Relaxed structures: P-6m2 WN(10-12) on I41/a BaWO4(001)

2 cells of WN(10-12) on 1 of BaWO4(001), with [1-210] along [100]; the film is strained by −1.4% and −1.8% in the plane and +1.8% along its normal. The learned potential PET-MAD placed the film on the substrate, for up to three pairs of terminations. DFT then relaxed up to 6 Å on each side of the interface, with the rest of the substrate held and the rest of the film rigid, and the same atoms of each slab alone.

The strained slab of P-6m2 WN(10-12) alone (20 N and 20 W atoms), relaxed in r2SCAN+rVV10:
40
Lattice="5.609 0 0 0 5.609 0 0 0 25.6" pbc="T T F"
W 1.356 2.558 6.904
W 4.16 2.558 6.904
N 2.758 4.077 7.591
N 5.563 4.077 7.591
W 2.758 0.486 7.968
W 5.563 0.486 7.968
N 1.356 1.837 8.815
N 4.16 1.837 8.815
W 1.356 3.995 9.234
W 4.16 3.995 9.234
N 2.758 5.378 10.106
N 5.563 5.378 10.106
W 2.757 1.865 10.502
W 5.562 1.865 10.502
N 1.355 3.271 11.297
N 4.16 3.271 11.297
W 1.356 5.392 11.791
W 4.161 5.392 11.791
N 2.759 1.19 12.619
N 5.563 1.19 12.619
W 2.755 3.3 13.041
W 5.56 3.3 13.041
N 1.356 4.712 13.879
N 4.16 4.712 13.879
W 1.356 1.228 14.304
W 4.161 1.228 14.304
N 2.76 2.624 15.182
N 5.564 2.624 15.182
W 2.759 4.701 15.523
W 5.564 4.701 15.523
N 1.358 0.508 16.317
N 4.163 0.508 16.317
W 1.359 2.652 16.879
W 4.163 2.652 16.879
N 2.76 4.031 17.512
N 5.565 4.031 17.512
W 2.762 0.476 17.953
W 5.566 0.476 17.953
N 1.358 1.627 18.689
N 4.163 1.627 18.689
